Relaxed structures from a DFT study of thiophene adsorbed on bare C54-TiSi2(001)

They can include metastable forms and reference structures, such as a clean host or a free molecule. Learned potentials proposed many of the starting structures, and made any amorphous part.

A slab (4 C, 4 H, 1 S, 64 Si and 32 Ti atoms), relaxed in r2SCAN+rVV10 with the first 48 atoms held:
105
Lattice="12.5473 0 0 -1.763 12.492 0 0 0 27" pbc="T T F"
Si 4.962 0.254 5
Ti 2.242 0.781 5
Si 12.07 1.307 5
Si 9.447 1.816 5
Ti 6.727 2.342 5
Si 4.008 2.869 5
Si 1.384 3.377 5
Ti 11.212 3.904 5
Si 8.493 4.43 5
Si 5.869 4.939 5
Ti 3.15 5.465 5
Si 0.43 5.992 5
Si 10.354 6.5 5
Ti 7.635 7.027 5
Si 4.915 7.553 5
Si 2.292 8.062 5
Ti -0.428 8.588 5
Si 9.4 9.115 5
Si 6.776 9.623 5
Ti 4.057 10.15 5
Si 1.337 10.676 5
Si -1.286 11.184 5
Ti 8.542 11.711 5
Si 5.822 12.238 5
Ti 0 0 7.127
Si 9.828 0.527 7.127
Si 7.204 1.035 7.127
Ti 4.485 1.562 7.127
Si 1.765 2.088 7.127
Si 11.689 2.596 7.127
Ti 8.97 3.123 7.127
Si 6.25 3.65 7.127
Si 3.627 4.158 7.127
Ti 0.907 4.684 7.127
Si 10.735 5.211 7.127
Si 8.112 5.719 7.127
Ti 5.392 6.246 7.127
Si 2.673 6.773 7.127
Si 0.049 7.281 7.127
Ti 9.877 7.808 7.127
Si 7.157 8.334 7.127
Si 4.534 8.842 7.127
Ti 1.815 9.369 7.127
Si -0.905 9.896 7.127
Si 9.019 10.404 7.127
Ti 6.299 10.931 7.127
Si 3.58 11.457 7.127
Si 0.956 11.965 7.127
Ti 6.283 0.011 9.236
Si 8.062 2.064 9.242
Ti 2.705 3.146 9.223
Si 4.485 5.185 9.249
Ti 8.063 9.349 9.235
Si 3.564 0.582 9.286
Si 0.886 1.076 9.259
Si 5.45 2.557 9.282
Si -0.017 3.687 9.292
Si 9.887 4.162 9.27
Ti 7.183 4.688 9.328
Si 1.847 5.69 9.28
Ti -0.879 6.241 9.25
Si 8.939 6.808 9.281
Si 6.29 7.308 9.252
Ti 3.58 7.818 9.341
Si 0.87 8.356 9.273
Si 10.815 8.802 9.287
Si 5.327 9.946 9.282
Si 2.738 10.441 9.27
Si 9.914 11.392 9.312
Si 7.239 11.905 9.284
Ti 10.777 1.528 9.399
Ti 0.027 10.938 9.392
Si 1.744 0.154 11.329
Ti 8.538 0.759 11.361
Si 5.849 1.215 11.442
Si 3.244 2.031 11.425
Ti 0.515 2.393 11.4
Si 10.288 3.073 11.405
Si 7.744 3.208 11.363
Ti 5.049 3.884 11.385
Si 2.244 4.394 11.43
Si -0.357 5.005 11.441
Ti 9.375 5.505 11.387
Si 6.658 6.195 11.379
Si 4.107 6.291 11.371
Ti 1.418 7.032 11.367
Si 11.291 7.508 11.409
Si 8.437 8.063 11.405
Ti 5.708 8.611 11.38
Si 2.968 9.28 11.396
Si 4.951 11.299 11.437
Ti 2.29 11.774 11.449
Si 9.162 12.269 11.447
Ti 10.204 9.988 11.477
Si 7.503 10.492 11.48
Si 0.453 9.525 11.57
C 0.84 0.234 13.036
C 10.356 11.908 13.103
C 0.372 11.868 13.179
C 0.062 10.395 13.305
H 0.849 1.106 13.701
S 10.807 10.243 13.803
H 9.639 12.3 13.832
H 1.052 12.276 13.931
H 0.623 9.925 14.119

A slab (4 C, 4 H, 1 S, 64 Si and 32 Ti atoms), relaxed in rev-vdW-DF2 with the first 48 atoms held:
105
Lattice="12.6175 0 0 -1.7729 12.5619 0 0 0 27.1512" pbc="T T F"
Si 4.99 0.255 5.028
Ti 2.255 0.785 5.028
Si 12.138 1.314 5.028
Si 9.5 1.826 5.028
Ti 6.765 2.355 5.028
Si 4.03 2.885 5.028
Si 1.392 3.396 5.028
Ti 11.275 3.926 5.028
Si 8.541 4.455 5.028
Si 5.902 4.967 5.028
Ti 3.168 5.496 5.028
Si 0.432 6.026 5.028
Si 10.412 6.536 5.028
Ti 7.678 7.066 5.028
Si 4.942 7.595 5.028
Si 2.305 8.107 5.028
Ti -0.43 8.636 5.028
Si 9.453 9.166 5.028
Si 6.814 9.677 5.028
Ti 4.08 10.207 5.028
Si 1.344 10.736 5.028
Si -1.293 11.247 5.028
Ti 8.59 11.777 5.028
Si 5.855 12.306 5.028
Ti 0 0 7.167
Si 9.883 0.53 7.167
Si 7.244 1.041 7.167
Ti 4.51 1.571 7.167
Si 1.775 2.1 7.167
Si 11.755 2.611 7.167
Ti 9.02 3.141 7.167
Si 6.285 3.67 7.167
Si 3.647 4.181 7.167
Ti 0.912 4.71 7.167
Si 10.795 5.24 7.167
Si 8.157 5.751 7.167
Ti 5.422 6.281 7.167
Si 2.688 6.811 7.167
Si 0.049 7.322 7.167
Ti 9.932 7.852 7.167
Si 7.197 8.381 7.167
Si 4.559 8.892 7.167
Ti 1.825 9.421 7.167
Si -0.91 9.951 7.167
Si 9.069 10.462 7.167
Ti 6.334 10.992 7.167
Si 3.6 11.521 7.167
Si 0.961 12.032 7.167
Ti 6.319 0.008 9.349
Si 0.919 1.06 9.317
Si 8.095 2.101 9.308
Si 5.436 2.606 9.321
Ti 2.711 3.145 9.286
Si -0.04 3.723 9.322
Si 9.937 4.196 9.314
Si 4.506 5.225 9.313
Si 1.863 5.708 9.322
Ti 11.727 6.282 9.293
Si 9 6.822 9.327
Si 6.35 7.319 9.307
Ti 3.628 7.846 9.331
Si 0.907 8.357 9.316
Ti 8.129 9.411 9.333
Si 5.402 9.962 9.307
Si 9.921 11.516 9.345
Si 7.268 12.009 9.312
Si 3.576 0.563 9.356
Ti 10.814 1.568 9.351
Ti 7.221 4.71 9.359
Si 10.876 8.861 9.357
Si 2.755 10.461 9.351
Ti 0.034 10.995 9.557
Ti 8.557 0.761 11.422
Ti 0.369 2.427 11.42
Si 10.279 2.978 11.428
Si 7.71 3.257 11.447
Si 6.723 6.157 11.444
Si 4.144 6.456 11.425
Ti 1.456 6.998 11.43
Ti 5.869 8.642 11.431
Si 7.641 10.798 11.44
Si 5.013 11.135 11.438
Si 11.361 0.168 11.46
Si 5.757 1.399 11.457
Si 3.07 1.874 11.489
Ti 4.991 3.932 11.452
Si 2.256 4.34 11.496
Si -0.43 5.082 11.5
Ti 9.444 5.494 11.454
Si 11.35 7.549 11.502
Si 8.649 8.054 11.461
Si 3.081 9.211 11.459
Ti 10.357 10.171 11.522
Ti 2.282 11.801 11.511
Si 1.307 0.005 11.649
Si 0.556 9.438 11.644
C 0.534 9.78 13.557
C -0.305 12.261 13.565
S -1.093 10.612 13.87
C 1.59 10.798 13.86
C 1.148 12.094 13.871
H 3.531 0.376 14.199
H 0.951 0.457 14.172
H 0.588 8.863 14.164
H 2.588 10.498 14.183

A slab (4 C, 4 H, 1 S, 64 Si and 32 Ti atoms), relaxed in vdW-DF2 with the first 48 atoms held:
105
Lattice="12.8861 0 0 -1.8106 12.8293 0 0 0 27.729" pbc="T T F"
Si 5.096 0.261 5.135
Ti 2.303 0.802 5.135
Si 12.396 1.342 5.135
Si 9.702 1.865 5.135
Ti 6.909 2.405 5.135
Si 4.116 2.946 5.135
Si 1.421 3.468 5.135
Ti 11.515 4.009 5.135
Si 8.722 4.55 5.135
Si 6.028 5.072 5.135
Ti 3.235 5.613 5.135
Si 0.442 6.154 5.135
Si 10.634 6.676 5.135
Ti 7.841 7.217 5.135
Si 5.048 7.757 5.135
Si 2.354 8.28 5.135
Ti -0.44 8.82 5.135
Si 9.654 9.361 5.135
Si 6.959 9.883 5.135
Ti 4.166 10.424 5.135
Si 1.373 10.964 5.135
Si -1.321 11.486 5.135
Ti 8.773 12.027 5.135
Si 5.979 12.568 5.135
Ti 0 0 7.319
Si 10.093 0.541 7.319
Si 7.399 1.063 7.319
Ti 4.606 1.604 7.319
Si 1.813 2.144 7.319
Si 12.005 2.666 7.319
Ti 9.212 3.207 7.319
Si 6.419 3.749 7.319
Si 3.725 4.27 7.319
Ti 0.931 4.811 7.319
Si 11.025 5.352 7.319
Si 8.331 5.873 7.319
Ti 5.538 6.415 7.319
Si 2.745 6.956 7.319
Si 0.05 7.478 7.319
Ti 10.144 8.019 7.319
Si 7.35 8.559 7.319
Si 4.656 9.081 7.319
Ti 1.864 9.622 7.319
Si -0.929 10.163 7.319
Si 9.262 10.685 7.319
Ti 6.469 11.226 7.319
Si 3.677 11.766 7.319
Si 0.982 12.288 7.319
Si 5.59 2.601 9.41
Si 4.736 5.214 9.444
Si 3.7 0.517 9.494
Si 0.955 1.038 9.472
Ti 11.053 1.622 9.532
Si 0.128 3.749 9.457
Si 10.016 4.353 9.467
Si 1.795 5.862 9.465
Si 9.103 7.047 9.531
Ti 3.723 7.983 9.547
Si 0.906 8.565 9.482
Si 11.111 9.084 9.507
Ti 8.28 9.641 9.501
Si 5.519 10.214 9.522
Si 2.844 10.608 9.53
Si 10.091 11.821 9.549
Si 7.431 12.288 9.536
Ti 4.664 12.817 9.535
Si 8.296 2.188 9.566
Ti 2.802 3.217 9.573
Ti 7.363 4.833 9.575
Ti 11.975 6.408 9.576
Si 6.482 7.426 9.559
Ti 0.037 11.211 9.727
Si 11.406 3.86 11.366
Si 3.39 5.62 11.421
Ti 8.64 0.817 11.648
Si 3.313 1.596 11.628
Ti 0.613 2.474 11.563
Ti 5.361 3.728 11.588
Ti 9.641 5.75 11.65
Ti 1.362 7.156 11.562
Ti 6.055 8.888 11.649
Ti 2.276 11.951 11.638
Si 11.654 0.25 11.672
Si 8.281 3.476 11.738
Si 5.994 6.258 11.744
Si 11.393 7.962 11.679
Si 3.147 9.383 11.659
Ti 10.622 10.474 11.684
Si 8.788 8.234 11.812
Si 5.009 11.317 11.781
Si 1.268 0 11.972
Si 0.67 9.61 11.979
Si 8.048 10.493 12.024
Si 6.117 0.677 12.199
Si -0.726 5.865 12.523
Si 2.794 3.639 12.653
C 0.459 9.962 13.922
C -0.391 12.482 13.924
S -1.212 10.8 14.16
C 1.468 10.994 14.346
C 1.035 12.277 14.346
H 0.881 0.39 14.521
H 0.472 9.048 14.517
H 3.46 0.291 14.635
H 2.469 10.697 14.632

A slab (4 C, 4 H, 1 S, 64 Si and 32 Ti atoms), relaxed in optB88-vdW with the first 48 atoms held:
105
Lattice="12.6778 0 0 -1.7814 12.6219 0 0 0 27.2808" pbc="T T F"
Si 5.014 0.257 5.052
Ti 2.265 0.789 5.052
Si 12.195 1.321 5.052
Si 9.545 1.835 5.052
Ti 6.797 2.366 5.052
Si 4.05 2.899 5.052
Si 1.398 3.412 5.052
Ti 11.329 3.945 5.052
Si 8.581 4.476 5.052
Si 5.93 4.99 5.052
Ti 3.183 5.522 5.052
Si 0.434 6.054 5.052
Si 10.462 6.568 5.052
Ti 7.714 7.1 5.052
Si 4.966 7.632 5.052
Si 2.316 8.146 5.052
Ti -0.433 8.677 5.052
Si 9.498 9.21 5.052
Si 6.847 9.723 5.052
Ti 4.099 10.256 5.052
Si 1.351 10.787 5.052
Si -1.299 11.3 5.052
Ti 8.631 11.833 5.052
Si 5.883 12.365 5.052
Ti 0 0 7.201
Si 9.93 0.532 7.201
Si 7.279 1.046 7.201
Ti 4.532 1.578 7.201
Si 1.783 2.11 7.201
Si 11.811 2.623 7.201
Ti 9.063 3.156 7.201
Si 6.315 3.688 7.201
Si 3.665 4.201 7.201
Ti 0.916 4.733 7.201
Si 10.847 5.265 7.201
Si 8.196 5.779 7.201
Ti 5.448 6.311 7.201
Si 2.701 6.843 7.201
Si 0.049 7.357 7.201
Ti 9.98 7.889 7.201
Si 7.231 8.421 7.201
Si 4.581 8.934 7.201
Ti 1.834 9.466 7.201
Si -0.914 9.999 7.201
Si 9.113 10.512 7.201
Ti 6.364 11.045 7.201
Si 3.617 11.576 7.201
Si 0.966 12.089 7.201
Ti 6.354 0.001 9.33
Si 8.158 2.084 9.347
Ti 2.731 3.151 9.321
Si 4.551 5.223 9.35
Ti 11.778 6.319 9.326
Si 6.357 7.378 9.348
Ti 8.161 9.462 9.328
Si 3.586 0.562 9.398
Si 0.928 1.06 9.356
Ti 10.871 1.579 9.418
Si 5.48 2.562 9.379
Si -0.039 3.756 9.365
Si 9.968 4.237 9.351
Ti 7.257 4.731 9.432
Si 1.872 5.716 9.364
Si 9.03 6.901 9.381
Ti 3.642 7.881 9.409
Si 0.907 8.407 9.355
Si 10.932 8.905 9.401
Si 5.407 10.056 9.371
Si 2.757 10.541 9.379
Si 9.975 11.549 9.378
Si 7.321 12.029 9.372
Ti 0.03 11.047 9.61
Ti 0.361 2.447 11.445
Ti 1.488 7.029 11.448
Si 11.465 0.122 11.486
Ti 8.7 0.745 11.464
Si 3.083 1.904 11.548
Si 10.332 3.1 11.488
Si 7.791 3.193 11.496
Ti 5.069 3.889 11.475
Ti 9.447 5.569 11.476
Si 6.719 6.267 11.498
Si 4.173 6.356 11.485
Ti 5.806 8.71 11.464
Si 3.055 9.334 11.478
Si 7.685 10.676 11.549
Si 5.031 11.394 11.549
Si 5.916 1.226 11.562
Si 2.316 4.304 11.586
Si -0.466 5.166 11.586
Si 11.413 7.565 11.562
Si 8.591 8.238 11.564
Ti 10.422 10.214 11.572
Ti 2.287 11.873 11.566
Si 1.313 0.029 11.73
Si 0.553 9.455 11.729
C 0.498 9.814 13.648
C -0.323 12.315 13.649
S -1.129 10.665 13.941
C 1.548 10.828 13.976
C 1.122 12.121 13.982
H 3.528 0.339 14.281
H 0.947 0.446 14.26
H 0.534 8.903 14.257
H 2.55 10.523 14.269

The free adsorbate (4 C, 4 H and 1 S atoms), relaxed in optB88-vdW:
9
pbc="F F F"
C 0.541 -0.827 -0.147
C -0.826 -0.471 -0.306
C -1.076 0.832 0.043
S 0.357 1.626 0.568
C 1.306 0.211 0.321
H 0.942 -1.811 -0.37
H -1.593 -1.15 -0.665
H -2.017 1.366 0.022
H 2.367 0.224 0.533

A slab (64 Si and 32 Ti atoms), relaxed in vdW-DF2 with the first 48 atoms held:
96
Lattice="12.8861 0 0 -1.8106 12.8293 0 0 0 27.729" pbc="T T F"
Si 5.096 0.261 5.135
Ti 2.303 0.802 5.135
Si 12.396 1.342 5.135
Si 9.702 1.865 5.135
Ti 6.909 2.405 5.135
Si 4.116 2.946 5.135
Si 1.421 3.468 5.135
Ti 11.515 4.009 5.135
Si 8.722 4.55 5.135
Si 6.028 5.072 5.135
Ti 3.235 5.613 5.135
Si 0.442 6.154 5.135
Si 10.634 6.676 5.135
Ti 7.841 7.217 5.135
Si 5.048 7.757 5.135
Si 2.354 8.28 5.135
Ti -0.44 8.82 5.135
Si 9.654 9.361 5.135
Si 6.959 9.883 5.135
Ti 4.166 10.424 5.135
Si 1.373 10.964 5.135
Si -1.321 11.486 5.135
Ti 8.773 12.027 5.135
Si 5.979 12.568 5.135
Ti 0 0 7.319
Si 10.093 0.541 7.319
Si 7.399 1.063 7.319
Ti 4.606 1.604 7.319
Si 1.813 2.144 7.319
Si 12.005 2.666 7.319
Ti 9.212 3.207 7.319
Si 6.419 3.749 7.319
Si 3.725 4.27 7.319
Ti 0.931 4.811 7.319
Si 11.025 5.352 7.319
Si 8.331 5.873 7.319
Ti 5.538 6.415 7.319
Si 2.745 6.956 7.319
Si 0.05 7.478 7.319
Ti 10.144 8.019 7.319
Si 7.35 8.559 7.319
Si 4.656 9.081 7.319
Ti 1.864 9.622 7.319
Si -0.929 10.163 7.319
Si 9.262 10.685 7.319
Ti 6.469 11.226 7.319
Si 3.677 11.766 7.319
Si 0.982 12.288 7.319
Si 5.591 2.619 9.392
Ti 6.424 0.003 9.544
Si 3.595 0.547 9.51
Si 0.978 1.016 9.527
Ti 11.085 1.593 9.534
Si 8.316 2.231 9.545
Si 0.171 3.692 9.475
Si 10.077 4.306 9.467
Si 4.749 5.24 9.457
Si 1.797 5.856 9.499
Si 9.11 7.026 9.529
Si 0.922 8.587 9.495
Si 11.112 8.992 9.481
Si 2.813 10.62 9.493
Si 10.187 11.726 9.451
Si 7.289 12.373 9.485
Ti 2.834 3.218 9.594
Ti 7.38 4.853 9.555
Ti -0.879 6.378 9.57
Si 6.499 7.444 9.573
Ti 3.735 7.98 9.562
Ti 8.287 9.669 9.604
Si 5.532 10.237 9.563
Ti -0.016 11.225 9.564
Si 11.472 3.727 11.382
Si 3.374 5.618 11.422
Si 8.839 12.383 11.457
Ti 8.383 0.884 11.636
Ti 5.433 3.714 11.588
Ti 9.725 5.672 11.633
Ti 1.365 7.223 11.598
Si 3.179 9.458 11.65
Ti 10.63 10.346 11.587
Ti 2.19 11.927 11.564
Si 3.552 1.623 11.718
Ti 0.798 2.481 11.651
Si 8.215 3.526 11.736
Si 5.942 6.282 11.744
Si 11.407 7.856 11.694
Ti 6.059 8.922 11.679
Si 0.609 9.727 11.671
Si 8.857 8.101 11.792
Si 4.92 11.372 11.825
Si -1.41 12.789 11.764
Si 5.899 0.72 12.25
Si -0.635 5.781 12.504
Si 8.15 10.216 12.508
Si 2.927 3.628 12.737
